Relaxed point defects in FeCo7 (Fm-3m)

Each is one defect in a periodic cell, named by the atoms that it adds and removes. Nearby atoms may have rearranged, and its site needn't be the most stable one. Unless it was free, the lattice is the bulk crystal's, which may come from another functional.

One interstitial F atom (Co56FFe8, net moment 123.5 μB), relaxed in r2SCAN with the lattice free:
65
Lattice="7.091 0 -7.091 -7.091 -7.091 0 0 7.091 -7.091" pbc="T T T"
Fe 3.564 3.561 -14.156
Co 5.313 5.31 -14.174
Fe 7.061 7.058 -14.156
Co 1.767 1.764 -13.952
Co 5.313 3.543 -12.407
Co 3.546 5.31 -12.407
Co 7.08 5.31 -12.407
Co 5.313 7.077 -12.407
Fe 7.061 3.561 -10.658
Fe 3.564 7.058 -10.658
Co -0.01 -0.013 -10.639
Co 1.767 1.764 -10.641
Co 3.545 3.542 -10.639
Co 5.313 5.31 -10.64
Co 1.767 -3.326 -8.861
Co -0.03 -1.766 -8.861
Co -1.763 -0.033 -8.861
Co 1.767 -0.015 -8.861
Co -3.323 1.764 -8.861
Co -0.012 1.764 -8.861
Co 3.547 1.764 -8.861
Co 6.858 1.764 -8.861
Co 1.767 3.544 -8.861
Co 5.297 3.561 -8.861
Co 3.564 5.294 -8.861
Co 1.767 6.855 -8.861
Co -0.017 -3.542 -7.077
Co -1.778 -1.781 -7.079
Co 1.767 -1.766 -7.064
Co -3.539 -0.02 -7.077
Fe -0.009 -0.012 -7.086
Co 3.545 -0.013 -7.084
Co -1.763 1.764 -7.064
Co 1.767 1.764 -7.082
Co 5.297 1.764 -7.064
Co -0.01 3.542 -7.084
Fe 3.543 3.54 -7.086
Co 1.767 5.294 -7.064
Co -0.03 -5.327 -5.3
Co -1.778 -3.544 -5.316
Co 1.767 -3.53 -5.3
Co -3.541 -1.781 -5.316
Co -0.015 -1.781 -5.316
Co -5.324 -0.033 -5.3
Co -1.778 -0.018 -5.316
Co 1.767 -0.033 -5.332
Co -3.527 1.764 -5.3
Co -0.03 1.764 -5.332
Co 3.564 1.764 -5.332
Co 1.767 3.561 -5.332
Co 1.767 1.764 -3.771
Co -1.763 -5.327 -3.567
Co -3.539 -3.542 -3.555
Co -5.324 -1.766 -3.567
Co -1.778 -1.781 -3.553
Co 1.767 -1.797 -3.567
Co -0.017 -0.02 -3.555
Co -1.794 1.764 -3.567
Fe -0.009 -3.551 -3.546
Fe -3.548 -0.012 -3.546
F -5.324 -5.327 -1.77
Co -1.763 -3.53 -1.77
Co -3.527 -1.766 -1.77
Co -0.03 -1.797 -1.77
Co -1.794 -0.033 -1.77
